Relaxed surfaces of Ta5Ge3 (I4/mcm)

Miller indices refer to the conventional cell with roughly a = 6.6 Å, c = 12.0 Å. A slab's termination, or an adsorbate's site, needn't be the most stable one. Unless it was free, the lattice is the bulk crystal's, which may come from another functional.

A (213) slab (36 Ge and 60 Ta atoms), relaxed in RPBE:
96
Lattice="14.9806 0 0 -2.9961 15.1332 0 0 0 22.1312" pbc="T T F"
Ta 11.981 14.686 7.665
Ge 7.105 0.727 8.109
Ge 10.695 0.673 8.055
Ge 1.991 1.188 8.145
Ge 9.286 8.217 8.085
Ge 5.602 8.293 8.088
Ge 8.965 4.194 8.249
Ge 7.492 11.78 8.219
Ge 0.375 8.608 8.372
Ge 13.168 1.2 8.523
Ta 4.645 5.797 8.517
Ta 3.15 13.354 8.494
Ta 0.045 3.097 8.591
Ge 11.797 8.715 8.621
Ta -1.45 10.764 8.583
Ta 4.539 0.708 8.736
Ta 1.121 5.986 8.734
Ta 3.014 8.282 8.706
Ta -0.512 13.602 8.745
Ta 9.378 13.669 8.828
Ta 11.435 3.238 8.937
Ta 6.439 3.444 8.887
Ta 9.962 10.762 8.898
Ta 4.956 11.021 8.854
Ta 10.825 6.079 8.974
Ta 7.457 6.401 8.96
Ta 5.946 13.969 8.977
Ge 13.417 5.131 9.17
Ta 2.939 3.595 9.266
Ta 1.454 11.135 9.253
Ge 11.859 12.624 9.362
Ta 7.484 9.404 9.713
Ta 8.963 1.833 9.764
Ta 13.46 7.537 10.448
Ta -2.989 15.125 10.368
Ge 3.009 5.93 10.608
Ge 1.5 13.48 10.569
Ge 3.269 9.946 10.721
Ta 11.552 0.331 10.818
Ge 1.168 2.408 10.784
Ge 4.732 2.367 10.754
Ge -0.343 9.994 10.756
Ta 6.463 0.317 10.91
Ta 9.093 4.905 10.948
Ta 4.995 7.897 10.893
Ta 10.04 7.909 10.877
Ta 7.613 12.496 10.928
Ta 13.483 2.678 11.035
Ta 11.984 10.227 11.096
Ta 2.874 0.409 11.203
Ta 5.492 5.008 11.238
Ta 1.393 8.001 11.183
Ta 4.024 12.588 11.221
Ta 0.446 4.996 11.254
Ge 9.319 10.498 11.347
Ta -1.066 12.574 11.314
Ge 10.83 2.911 11.375
Ge 7.218 2.959 11.411
Ge 5.754 10.539 11.378
Ge 7.477 6.975 11.524
Ge 5.99 14.559 11.562
Ta 12.007 5.368 11.683
Ta 10.48 12.914 11.763
Ta 3.002 3.501 12.419
Ta 1.524 11.072 12.368
Ge 13.608 0.281 12.769
Ta 9.032 1.77 12.878
Ta 7.547 9.31 12.865
Ge 12.05 7.774 12.961
Ta 0.525 2.143 13.234
Ta 3.03 6.504 13.171
Ta -0.339 6.826 13.157
Ta 4.047 9.462 13.244
Ta -0.949 9.667 13.194
Ta 1.544 14.069 13.154
Ta 5.531 1.884 13.277
Ta -1.888 14.369 13.303
Ta 7.472 4.623 13.426
Ta 9.366 6.919 13.397
Ta 5.948 12.197 13.395
Ta 8.002 14.436 13.386
Ta 11.936 2.141 13.548
Ge 13.67 4.19 13.51
Ta 10.441 9.808 13.54
Ta 5.841 7.108 13.614
Ge 12.299 11.705 13.608
Ta 4.341 14.684 13.637
Ge 10.112 4.297 13.759
Ge 2.994 1.126 13.913
Ge 1.522 8.711 13.882
Ge 4.885 4.613 14.043
Ge 1.2 4.688 14.046
Ge 8.495 11.718 13.986
Ge 3.381 12.178 14.022
Ge -0.209 12.232 14.076
Ta 10.49 13.352 14.466

A (213) slab with H added as an adsorbate (36 Ge, 1 H and 60 Ta atoms), relaxed in RPBE with the first 53 atoms held:
97
Lattice="14.9806 0 0 -2.9961 15.1332 0 0 0 22.1312" pbc="T T F"
Ta 11.981 14.686 6.415
Ge 10.695 0.673 6.805
Ge 9.286 8.217 6.835
Ge 5.602 8.293 6.838
Ge 7.105 0.727 6.859
Ge 1.991 1.188 6.895
Ge 8.965 4.194 6.999
Ge 7.492 11.78 6.969
Ge 0.375 8.608 7.122
Ta 3.15 13.354 7.244
Ge 13.168 1.2 7.273
Ta 0.045 3.097 7.341
Ta 4.645 5.797 7.267
Ta -1.45 10.764 7.333
Ge 11.797 8.715 7.371
Ta 4.539 0.708 7.486
Ta 1.121 5.986 7.484
Ta 3.014 8.282 7.456
Ta -0.512 13.602 7.495
Ta 6.439 3.444 7.637
Ta 9.962 10.762 7.648
Ta 4.956 11.021 7.604
Ta 9.378 13.669 7.578
Ta 11.435 3.238 7.687
Ta 10.825 6.079 7.724
Ta 7.457 6.401 7.71
Ta 5.946 13.969 7.727
Ge 13.417 5.131 7.92
Ta 2.939 3.595 8.016
Ta 1.454 11.135 8.003
Ge 11.859 12.624 8.112
Ta 8.963 1.833 8.514
Ta 7.484 9.404 8.463
Ta -2.989 15.125 9.118
Ta 13.46 7.537 9.198
Ge 1.5 13.48 9.319
Ge 3.009 5.93 9.358
Ge 1.168 2.408 9.534
Ge 4.732 2.367 9.504
Ge 3.269 9.946 9.471
Ge -0.343 9.994 9.506
Ta 11.552 0.331 9.568
Ta 4.995 7.897 9.643
Ta 10.04 7.909 9.627
Ta 6.463 0.317 9.66
Ta 9.093 4.905 9.698
Ta 7.613 12.496 9.678
Ta 13.483 2.678 9.785
Ta 11.984 10.227 9.846
Ta 0.446 4.996 10.004
Ta 5.492 5.008 9.988
Ta 4.024 12.588 9.971
Ta -1.066 12.574 10.064
Ta 1.396 8.002 9.931
Ta 2.875 0.408 9.952
Ge 10.83 2.908 10.121
Ge 5.749 10.543 10.122
Ge 9.322 10.5 10.096
Ge 7.217 2.953 10.154
Ge 7.483 6.99 10.26
Ge 5.993 14.559 10.315
Ta 12.013 5.363 10.43
Ta 10.482 12.914 10.513
Ta 1.525 11.073 11.119
Ta 3.002 3.502 11.167
Ge 13.61 0.281 11.516
Ta 9.027 1.774 11.628
Ta 7.535 9.331 11.606
Ge 12.046 7.765 11.716
Ta 3.045 6.507 11.921
Ta -0.335 6.829 11.905
Ta -0.952 9.662 11.944
Ta 1.543 14.067 11.904
Ta 5.536 1.899 12.028
Ta 0.526 2.143 11.986
Ta 4.049 9.467 11.991
Ta 5.952 12.202 12.14
Ta -1.888 14.369 12.051
Ta 8.008 14.435 12.138
Ta 7.469 4.603 12.183
Ta 9.359 6.935 12.17
Ta 11.942 2.139 12.29
Ge 13.673 4.189 12.265
Ta 10.436 9.798 12.289
Ta 5.846 7.104 12.363
Ge 12.296 11.699 12.354
Ta 4.34 14.684 12.387
Ge 10.122 4.289 12.481
Ge 1.525 8.712 12.629
Ge 3 1.126 12.659
Ge 8.498 11.724 12.728
Ge 4.881 4.603 12.796
Ge 1.201 4.692 12.792
Ge -0.213 12.232 12.823
Ge 3.384 12.181 12.775
H 7.661 6.309 13.164
Ta 10.494 13.353 13.217

A (213) slab with H added as an adsorbate (36 Ge, 1 H and 60 Ta atoms), relaxed in RPBE with the first 53 atoms held:
97
Lattice="14.9806 0 0 -2.9961 15.1332 0 0 0 22.1312" pbc="T T F"
Ta 11.981 14.686 6.415
Ge 10.695 0.673 6.805
Ge 9.286 8.217 6.835
Ge 5.602 8.293 6.838
Ge 7.105 0.727 6.859
Ge 1.991 1.188 6.895
Ge 8.965 4.194 6.999
Ge 7.492 11.78 6.969
Ge 0.375 8.608 7.122
Ta 3.15 13.354 7.244
Ge 13.168 1.2 7.273
Ta 0.045 3.097 7.341
Ta 4.645 5.797 7.267
Ta -1.45 10.764 7.333
Ge 11.797 8.715 7.371
Ta 4.539 0.708 7.486
Ta 1.121 5.986 7.484
Ta 3.014 8.282 7.456
Ta -0.512 13.602 7.495
Ta 6.439 3.444 7.637
Ta 9.962 10.762 7.648
Ta 4.956 11.021 7.604
Ta 9.378 13.669 7.578
Ta 11.435 3.238 7.687
Ta 10.825 6.079 7.724
Ta 7.457 6.401 7.71
Ta 5.946 13.969 7.727
Ge 13.417 5.131 7.92
Ta 2.939 3.595 8.016
Ta 1.454 11.135 8.003
Ge 11.859 12.624 8.112
Ta 8.963 1.833 8.514
Ta 7.484 9.404 8.463
Ta -2.989 15.125 9.118
Ta 13.46 7.537 9.198
Ge 1.5 13.48 9.319
Ge 3.009 5.93 9.358
Ge 1.168 2.408 9.534
Ge 4.732 2.367 9.504
Ge 3.269 9.946 9.471
Ge -0.343 9.994 9.506
Ta 11.552 0.331 9.568
Ta 4.995 7.897 9.643
Ta 10.04 7.909 9.627
Ta 6.463 0.317 9.66
Ta 9.093 4.905 9.698
Ta 7.613 12.496 9.678
Ta 13.483 2.678 9.785
Ta 11.984 10.227 9.846
Ta 0.446 4.996 10.004
Ta 5.492 5.008 9.988
Ta 4.024 12.588 9.971
Ta -1.066 12.574 10.064
Ta 2.895 0.425 9.934
Ta 1.395 8.001 9.934
Ge 10.83 2.911 10.124
Ge 5.755 10.54 10.126
Ge 9.318 10.498 10.098
Ge 7.218 2.959 10.165
Ge 7.476 6.976 10.276
Ge 5.991 14.559 10.311
Ta 12.005 5.37 10.435
Ta 10.476 12.914 10.501
Ta 1.521 11.073 11.114
Ta 2.998 3.498 11.169
Ge 13.585 0.277 11.501
Ta 9.036 1.766 11.631
Ta 7.544 9.315 11.618
Ge 12.05 7.777 11.713
Ta 3.026 6.5 11.923
Ta -0.335 6.829 11.908
Ta -0.933 9.656 11.948
Ta 1.524 14.063 11.901
Ta 5.52 1.883 12.024
Ta 0.513 2.148 11.979
Ta 4.049 9.467 11.993
Ta 9.366 6.918 12.146
Ta 5.942 12.202 12.142
Ta 7.987 14.433 12.141
Ta 7.47 4.627 12.175
Ta -1.942 14.359 12.163
Ta 11.937 2.149 12.297
Ge 13.67 4.197 12.263
Ta 10.432 9.812 12.292
Ge 12.312 11.672 12.29
Ta 5.837 7.11 12.364
Ta 4.329 14.688 12.381
Ge 10.109 4.299 12.51
Ge 2.98 1.117 12.649
Ge 1.531 8.712 12.633
Ge 8.491 11.738 12.724
Ge 4.883 4.609 12.793
Ge 1.197 4.689 12.797
Ge -0.213 12.214 12.842
Ge 3.371 12.186 12.771
Ta 10.566 13.333 13.23
H 12.127 14.26 13.904

A (213) slab with OH added as an adsorbate (36 Ge, 1 H, 1 O and 60 Ta atoms), relaxed in RPBE with the first 53 atoms held:
98
Lattice="14.9806 0 0 -2.9961 15.1332 0 0 0 22.1312" pbc="T T F"
Ta 11.981 14.686 6.415
Ge 10.695 0.673 6.805
Ge 9.286 8.217 6.835
Ge 5.602 8.293 6.838
Ge 7.105 0.727 6.859
Ge 1.991 1.188 6.895
Ge 8.965 4.194 6.999
Ge 7.492 11.78 6.969
Ge 0.375 8.608 7.122
Ta 3.15 13.354 7.244
Ge 13.168 1.2 7.273
Ta 0.045 3.097 7.341
Ta 4.645 5.797 7.267
Ta -1.45 10.764 7.333
Ge 11.797 8.715 7.371
Ta 4.539 0.708 7.486
Ta 1.121 5.986 7.484
Ta 3.014 8.282 7.456
Ta -0.512 13.602 7.495
Ta 6.439 3.444 7.637
Ta 9.962 10.762 7.648
Ta 4.956 11.021 7.604
Ta 9.378 13.669 7.578
Ta 11.435 3.238 7.687
Ta 10.825 6.079 7.724
Ta 7.457 6.401 7.71
Ta 5.946 13.969 7.727
Ge 13.417 5.131 7.92
Ta 2.939 3.595 8.016
Ta 1.454 11.135 8.003
Ge 11.859 12.624 8.112
Ta 8.963 1.833 8.514
Ta 7.484 9.404 8.463
Ta -2.989 15.125 9.118
Ta 13.46 7.537 9.198
Ge 1.5 13.48 9.319
Ge 3.009 5.93 9.358
Ge 1.168 2.408 9.534
Ge 4.732 2.367 9.504
Ge 3.269 9.946 9.471
Ge -0.343 9.994 9.506
Ta 11.552 0.331 9.568
Ta 4.995 7.897 9.643
Ta 10.04 7.909 9.627
Ta 6.463 0.317 9.66
Ta 9.093 4.905 9.698
Ta 7.613 12.496 9.678
Ta 13.483 2.678 9.785
Ta 11.984 10.227 9.846
Ta 0.446 4.996 10.004
Ta 5.492 5.008 9.988
Ta 4.024 12.588 9.971
Ta -1.066 12.574 10.064
Ta 1.394 8.003 9.932
Ta 2.874 0.409 9.965
Ge 10.827 2.911 10.12
Ge 5.753 10.539 10.128
Ge 9.32 10.495 10.1
Ge 7.218 2.958 10.164
Ge 7.478 6.979 10.276
Ge 6.001 14.56 10.315
Ta 12.005 5.363 10.434
Ta 10.442 12.923 10.405
Ta 1.52 11.076 11.121
Ta 3 3.503 11.168
Ge 13.604 0.209 11.564
Ta 9.034 1.769 11.631
Ta 7.546 9.318 11.617
Ge 12.053 7.769 11.709
Ta 3.024 6.506 11.924
Ta -0.337 6.833 11.905
Ta -0.963 9.682 11.946
Ta 1.533 14.062 11.91
Ta 5.522 1.883 12.029
Ta 0.505 2.138 11.975
Ta 4.041 9.459 11.993
Ta 9.371 6.909 12.143
Ta 5.959 12.196 12.144
Ta -1.889 14.376 12.072
Ta 8.026 14.409 12.142
Ta 7.475 4.624 12.175
Ta 11.966 2.144 12.269
Ge 13.672 4.2 12.265
Ta 10.441 9.794 12.293
Ge 12.251 11.744 12.276
Ta 5.837 7.111 12.363
Ta 4.331 14.687 12.374
Ge 10.117 4.29 12.511
Ge 1.513 8.718 12.63
Ge 2.988 1.131 12.666
Ge 8.54 11.753 12.701
Ge 4.886 4.612 12.791
Ge 1.197 4.689 12.791
Ge -0.239 12.225 12.828
Ge 3.386 12.177 12.776
Ta 10.517 13.35 13.444
O 10.598 13.777 15.291
H 10.36 14.23 16.108

A (213) slab with OH added as an adsorbate (36 Ge, 1 H, 1 O and 60 Ta atoms), relaxed in RPBE with the first 53 atoms held:
98
Lattice="14.9806 0 0 -2.9961 15.1332 0 0 0 22.1312" pbc="T T F"
Ta 11.981 14.686 6.415
Ge 10.695 0.673 6.805
Ge 9.286 8.217 6.835
Ge 5.602 8.293 6.838
Ge 7.105 0.727 6.859
Ge 1.991 1.188 6.895
Ge 8.965 4.194 6.999
Ge 7.492 11.78 6.969
Ge 0.375 8.608 7.122
Ta 3.15 13.354 7.244
Ge 13.168 1.2 7.273
Ta 0.045 3.097 7.341
Ta 4.645 5.797 7.267
Ta -1.45 10.764 7.333
Ge 11.797 8.715 7.371
Ta 4.539 0.708 7.486
Ta 1.121 5.986 7.484
Ta 3.014 8.282 7.456
Ta -0.512 13.602 7.495
Ta 6.439 3.444 7.637
Ta 9.962 10.762 7.648
Ta 4.956 11.021 7.604
Ta 9.378 13.669 7.578
Ta 11.435 3.238 7.687
Ta 10.825 6.079 7.724
Ta 7.457 6.401 7.71
Ta 5.946 13.969 7.727
Ge 13.417 5.131 7.92
Ta 2.939 3.595 8.016
Ta 1.454 11.135 8.003
Ge 11.859 12.624 8.112
Ta 8.963 1.833 8.514
Ta 7.484 9.404 8.463
Ta -2.989 15.125 9.118
Ta 13.46 7.537 9.198
Ge 1.5 13.48 9.319
Ge 3.009 5.93 9.358
Ge 1.168 2.408 9.534
Ge 4.732 2.367 9.504
Ge 3.269 9.946 9.471
Ge -0.343 9.994 9.506
Ta 11.552 0.331 9.568
Ta 4.995 7.897 9.643
Ta 10.04 7.909 9.627
Ta 6.463 0.317 9.66
Ta 9.093 4.905 9.698
Ta 7.613 12.496 9.678
Ta 13.483 2.678 9.785
Ta 11.984 10.227 9.846
Ta 0.446 4.996 10.004
Ta 5.492 5.008 9.988
Ta 4.024 12.588 9.971
Ta -1.066 12.574 10.064
Ta 2.89 0.422 9.948
Ta 1.396 8.002 9.935
Ge 10.828 2.91 10.124
Ge 5.754 10.54 10.126
Ge 9.317 10.495 10.099
Ge 7.218 2.959 10.164
Ge 7.477 6.976 10.275
Ge 5.995 14.557 10.318
Ta 12.005 5.366 10.438
Ta 10.463 12.916 10.467
Ta 1.518 11.073 11.112
Ta 3 3.5 11.165
Ge 13.595 0.253 11.515
Ta 9.033 1.766 11.633
Ta 7.541 9.315 11.618
Ge 12.044 7.78 11.71
Ta 3.026 6.501 11.923
Ta -0.339 6.832 11.901
Ta -0.934 9.654 11.948
Ta 1.514 14.06 11.905
Ta 5.522 1.885 12.025
Ta 0.516 2.148 11.965
Ta 4.045 9.464 11.992
Ta 9.367 6.912 12.144
Ta 5.935 12.196 12.143
Ta 8.012 14.406 12.146
Ta 7.471 4.624 12.177
Ge 12.297 11.677 12.24
Ta -1.918 14.358 12.221
Ta 11.951 2.144 12.287
Ge 13.671 4.194 12.267
Ta 10.42 9.815 12.3
Ta 5.836 7.109 12.363
Ta 4.32 14.688 12.379
Ge 10.111 4.292 12.508
Ge 1.529 8.712 12.636
Ge 2.983 1.126 12.663
Ge 8.482 11.722 12.738
Ge 4.884 4.609 12.792
Ge 1.197 4.689 12.792
Ge -0.215 12.199 12.842
Ge 3.366 12.184 12.774
Ta 10.554 13.285 13.267
O 12.112 14.207 14.303
H -2.953 15.065 14.748
